Crystal record: Ca2AgCuS4 (C2/m)

This crystal was built from Sr2AgCuO4 (C2/m; itself a constructed crystal) by replacing O by S, then replacing Sr by Ca.

The geometry is from r2SCAN (our DFT code, 500 eV cutoff) under symmetry constraints. Values from the hybrid HSE06 (our DFT code), PBEsol (our DFT code) and the hybrid r2SCAN0+SOC (our DFT code) follow a separate relaxation.

Computing times, on virtual CPUs of a shared AMD EPYC server
Method | k-points | One run
r2SCAN (our DFT code) | 6×6×9 | 1.7 min on 1 CPU
PBEsol (our DFT code) | 6×6×9 | 65 s on 1 CPU
r2SCAN-L (VASP) | 6×6×9 | not given
HSE06 (our DFT code) | 6×6×9 | 48 s on 8 CPUs
r2SCAN0+SOC (our DFT code) | 3×3×4 | 3 min on 6 CPUs
PBEsol+DMFT (w2dynamics) | 8×6×6 | not given
One run is the wall time to compute the 8-atom cell from scratch, at fixed geometry with those k-points, plus any analysis of its bands, orbitals and charges, which differs between methods. Semilocal runs correct the energies, forces and stresses of r2SCAN0+SOC (our DFT code) for a coarse k-mesh, and a single run's time leaves them out. DMFT's k-points and times are for primitive cells, which can have fewer atoms, and one run covers its bands and all the iterations of its loop.

The r2SCAN0+SOC k-mesh misses a band edge, which was reached by a step of 0.51 eV along the r2SCAN bands. The formation energy's elemental references include the S8 molecule. r2SCAN0 is a global hybrid on r2SCAN. r2SCAN0 typically makes a semiconductor's gap 0.7 eV too wide.

Property | r2SCAN | HSE06 | PBEsol | r2SCAN0+SOC
Band gap (eV) | 0.13 | 0.74 | 0.00 | 1.43
Formation energy (eV/atom) | −1.244 | −1.134 | −1.084 | n/a
Volume per atom (Å³) | 20.99 | 21.21 | 20.25 | 21.01
Bulk modulus (GPa) | n/a | 54 | 56 | n/a
Harmonic-mean electron mass (m_e) | n/a | 0.270 | n/a | n/a
Shear modulus (GPa) | n/a | 26 | 23 | n/a

r2SCAN+SOC in our DFT code has no result, as its electronic state failed the program's own checks. Dynamical mean-field theory (PBEsol+DMFT in w2dynamics; U = 9.4 eV and J = 0.98 eV on Cu d; a static U of 3 eV on S p) describes the paramagnet at 600 K. Such results depend on U and J, and some true Mott insulators stay metals. The paramagnet is a Fermi liquid. It has a mass enhancement of 1.0 and no large unscreened d moment.

At 0 K, r2SCAN finds no imaginary vibration at the zone centre.

The crystal is monoclinic (C2/m). Its primitive cell in fractional coordinates:
a, b, c = 6.65, 6.65, 4.009 Å; α, β, γ = 90.85°, 90.85°, 108.7°
S 0.7132 0.2868 0
S 0.2868 0.7132 0
S 0.253 0.253 0.6607
S 0.747 0.747 0.3393
Cu 0.5 0.5 0
Ca 0 0.5 0.5
Ca 0.5 0 0.5
Ag 0 0 0

Ca has 6 S at 2.78 to 2.85 Å; Cu has 4 S at 2.30 to 2.32 Å.